Relaxed surfaces of TiVMo2 (Fm-3m)

Miller indices refer to the conventional cell with roughly a = 6.2 Å. A slab's termination, or an adsorbate's site, needn't be the most stable one. Unless it was free, the lattice is the bulk crystal's, which may come from another functional.

A (110) slab (14 Mo, 7 Ti and 7 V atoms), relaxed in r2SCAN:
28
Lattice="4.387 0 0 0 6.2042 0 0 0 27.8611" pbc="T T F"
Ti 0 0 7.331
Mo 2.194 1.568 7.386
Mo 2.194 4.636 7.386
V 0 3.102 7.568
V 2.194 0 9.502
Mo 0 1.548 9.526
Mo 0 4.657 9.526
Ti 2.194 3.102 9.578
Ti 0 0 11.727
Mo 2.194 1.547 11.745
Mo 2.194 4.657 11.745
V 0 3.102 11.755
V 2.194 0 13.931
Mo 0 1.551 13.931
Ti 2.194 3.102 13.931
Mo 0 4.653 13.931
Ti 0 0 16.134
Mo 2.194 1.547 16.116
V 0 3.102 16.106
Mo 2.194 4.657 16.116
Mo 0 1.548 18.335
Ti 2.194 3.102 18.283
Mo 0 4.657 18.335
V 2.194 0 18.359
V 0 3.102 20.293
Ti 0 0 20.53
Mo 2.194 1.568 20.475
Mo 2.194 4.636 20.475

A (111) slab (16 Mo, 8 Ti and 8 V atoms), relaxed in r2SCAN:
32
Lattice="4.387 0 0 0 7.5986 0 0 0 29.028" pbc="T T F"
Ti 0 0.064 7.614
Mo 0 2.607 8.435
Mo 2.194 6.248 8.391
V 2.194 1.202 9.236
V 0 5.147 9.261
Mo 2.194 3.749 9.868
Mo 0 0.032 10.067
Ti 0 2.546 10.924
Ti 2.194 6.315 10.959
Mo 2.194 1.299 11.837
Mo 0 5.044 11.83
V 2.194 3.803 12.736
V 0 7.594 12.723
Mo 0 2.538 13.625
Mo 2.194 6.328 13.627
Ti 2.194 1.26 14.51
Ti 0 5.073 14.518
Mo 0 0.004 15.401
Mo 2.194 3.795 15.403
V 0 2.529 16.292
V 2.194 6.337 16.305
Mo 2.194 1.288 17.198
Mo 0 5.034 17.191
Ti 0 0.017 18.069
Ti 2.194 3.786 18.104
Mo 2.194 6.3 18.961
Mo 0 2.583 19.16
V 2.194 1.185 19.767
V 0 5.131 19.792
Mo 0 0.084 20.637
Mo 2.194 3.725 20.593
Ti 2.194 6.268 21.414

A (210) slab (32 Mo, 16 Ti and 16 V atoms), relaxed in r2SCAN:
64
Lattice="6.2042 0 0 0 13.873 0 0 0 25.7984" pbc="T T F"
Ti 0 13.843 7.573
V 3.102 13.66 7.718
Mo 1.569 11.802 8.082
Mo 4.635 11.802 8.082
Mo 1.616 5.28 8.282
Mo 4.589 5.28 8.282
Ti 0 9.784 8.62
Ti 3.102 2.921 8.679
V 3.102 9.836 8.834
V 0 2.967 8.906
Mo 1.585 7.669 9.296
Mo 4.62 7.669 9.296
Mo 1.56 0.69 9.445
Mo 4.645 0.69 9.445
V 3.102 5.613 10.178
Ti 0 5.66 10.195
V 0 12.468 10.191
Ti 3.102 12.474 10.261
Mo 1.542 3.511 10.735
Mo 4.663 3.511 10.735
Mo 1.536 10.401 10.806
Mo 4.668 10.401 10.806
Ti 0 1.395 11.507
V 3.102 1.401 11.529
V 0 8.388 11.471
Ti 3.102 8.357 11.477
Mo 1.552 6.294 12.232
Mo 4.652 6.294 12.232
Mo 1.54 13.167 12.269
Mo 4.664 13.167 12.269
V 0 4.187 12.855
Ti 3.102 4.182 12.863
Ti 0 11.078 12.935
V 3.102 11.074 12.944
Mo 1.562 2.094 13.529
Mo 4.642 2.094 13.529
Mo 1.55 8.967 13.567
Mo 4.654 8.967 13.567
Ti 0 6.903 14.321
V 3.102 6.872 14.328
V 0 13.859 14.269
Ti 3.102 13.866 14.291
Mo 1.566 4.859 14.992
Mo 4.639 4.859 14.992
Mo 1.56 11.749 15.064
Mo 4.644 11.749 15.064
Ti 0 2.786 15.537
V 3.102 2.793 15.607
V 0 9.648 15.62
Ti 3.102 9.6 15.603
Mo 1.543 0.697 16.353
Mo 4.662 0.697 16.353
Mo 1.517 7.592 16.502
Mo 4.687 7.592 16.502
V 3.102 12.293 16.893
V 0 5.424 16.964
Ti 0 12.34 17.119
Ti 3.102 5.476 17.178
Mo 1.486 9.98 17.516
Mo 4.718 9.98 17.516
Mo 1.533 3.459 17.717
Mo 4.671 3.459 17.717
V 0 1.6 18.08
Ti 3.102 1.417 18.226

A (331) slab (32 Mo, 16 Ti and 16 V atoms), relaxed in r2SCAN:
64
Lattice="4.387 0 0 0 19.1226 0 0 0 26.0867" pbc="T T F"
Ti 0 18.979 7.558
Mo 2.194 17.417 7.837
Mo 0 7.927 8.056
V 2.194 6.36 8.293
V 0 16.037 8.34
Mo 0 4.987 8.442
Mo 2.194 14.45 8.507
Ti 2.194 3.373 8.694
Ti 0 13 8.748
Mo 0 1.976 9.112
Mo 2.194 11.473 9.091
V 2.194 0.413 9.481
V 0 10.064 9.585
Mo 2.194 8.554 9.702
Mo 0 18.073 9.89
Ti 0 7.005 10.287
Ti 2.194 16.569 10.259
Mo 2.194 5.484 10.537
Mo 0 15.041 10.589
V 0 3.977 10.869
V 2.194 13.52 10.906
Mo 2.194 2.476 11.207
Mo 0 12.046 11.242
Ti 0 0.987 11.587
Ti 2.194 10.543 11.621
Mo 0 9.044 11.974
Mo 2.194 18.597 12.021
V 2.194 7.553 12.386
V 0 17.088 12.383
Mo 0 6.028 12.708
Mo 2.194 15.587 12.735
Ti 2.194 4.524 13.009
Ti 0 14.095 13.078
Mo 0 3.032 13.351
Mo 2.194 12.591 13.379
V 2.194 1.531 13.703
V 0 11.066 13.701
Mo 0 0.023 14.066
Mo 2.194 9.575 14.112
Ti 0 8.077 14.466
Ti 2.194 17.633 14.5
Mo 2.194 6.574 14.845
Mo 0 16.143 14.879
V 0 5.099 15.18
V 2.194 14.642 15.218
Mo 2.194 3.578 15.498
Mo 0 13.136 15.55
Ti 0 2.05 15.828
Ti 2.194 11.614 15.8
Mo 2.194 0.547 16.197
Mo 0 10.065 16.385
V 2.194 8.556 16.502
V 0 18.207 16.606
Mo 0 7.146 16.996
Mo 2.194 16.643 16.974
Ti 2.194 5.619 17.339
Ti 0 15.247 17.393
Mo 0 4.17 17.58
Mo 2.194 13.633 17.645
V 2.194 2.583 17.747
V 0 12.259 17.794
Mo 2.194 10.693 18.031
Mo 0 1.202 18.25
Ti 2.194 18.763 18.528

A (211) slab (18 Mo, 9 Ti and 9 V atoms), relaxed in r2SCAN:
36
Lattice="4.387 0 0 0 10.746 0 0 0 24.8314" pbc="T T F"
Ti 2.194 0.492 7.281
Mo 2.194 2.785 7.453
V 2.194 5.489 7.666
Mo 2.194 8.463 7.652
Mo 0 9.896 8.517
Mo 0 4.477 8.59
Ti 0 7.225 8.606
V 0 1.837 8.675
Mo 2.194 6.312 9.832
Mo 2.194 0.946 9.874
Ti 2.194 3.585 9.872
V 2.194 9.037 9.939
Ti 0 0.024 11.133
Mo 0 8.087 11.149
Mo 0 2.728 11.177
V 0 5.398 11.166
V 2.194 1.791 12.416
Mo 2.194 4.478 12.408
Ti 2.194 7.164 12.416
Mo 2.194 9.85 12.424
Mo 0 0.854 13.655
Ti 0 3.558 13.699
Mo 0 6.241 13.682
V 0 8.93 13.665
V 2.194 5.291 14.893
Mo 2.194 2.636 14.958
Mo 2.194 8.016 15
Ti 2.194 10.743 14.959
V 0 1.745 16.156
Ti 0 7.103 16.225
Mo 0 9.851 16.241
Mo 0 4.432 16.315
Mo 2.194 5.865 17.179
V 2.194 8.839 17.166
Mo 2.194 0.797 17.378
Ti 2.194 3.09 17.55

A (221) slab (20 Mo, 10 Ti and 10 V atoms), relaxed in r2SCAN:
40
Lattice="4.387 0 0 0 13.1611 0 0 0 25.0403" pbc="T T F"
Mo 2.194 4.324 7.708
V 0 2.778 8.065
Ti 2.194 9.482 8.115
Mo 2.194 1.447 8.374
Mo 0 7.918 8.518
Ti 0 13.029 8.795
V 2.194 6.629 9.059
Mo 0 5.085 9.263
Mo 2.194 11.718 9.441
Ti 2.194 3.621 10.011
V 0 10.222 10
Mo 0 2.138 10.406
Mo 2.194 8.796 10.496
V 2.194 0.678 10.901
Ti 0 7.304 10.99
Mo 2.194 5.834 11.49
Mo 0 12.405 11.467
V 0 4.381 12.029
Ti 2.194 11.005 12.057
Mo 2.194 2.887 12.49
Mo 0 9.543 12.55
Ti 0 1.425 12.983
V 2.194 8.049 13.011
Mo 2.194 0.025 13.573
Mo 0 6.596 13.55
Ti 2.194 5.126 14.05
V 0 11.752 14.139
Mo 0 3.634 14.545
Mo 2.194 10.292 14.634
V 2.194 2.208 15.04
Ti 0 8.809 15.029
Mo 0 0.712 15.599
Mo 2.194 7.345 15.777
V 0 5.801 15.982
Ti 2.194 12.562 16.246
Mo 2.194 4.512 16.523
Mo 0 10.983 16.666
Ti 0 2.947 16.925
V 2.194 9.652 16.975
Mo 0 8.106 17.332
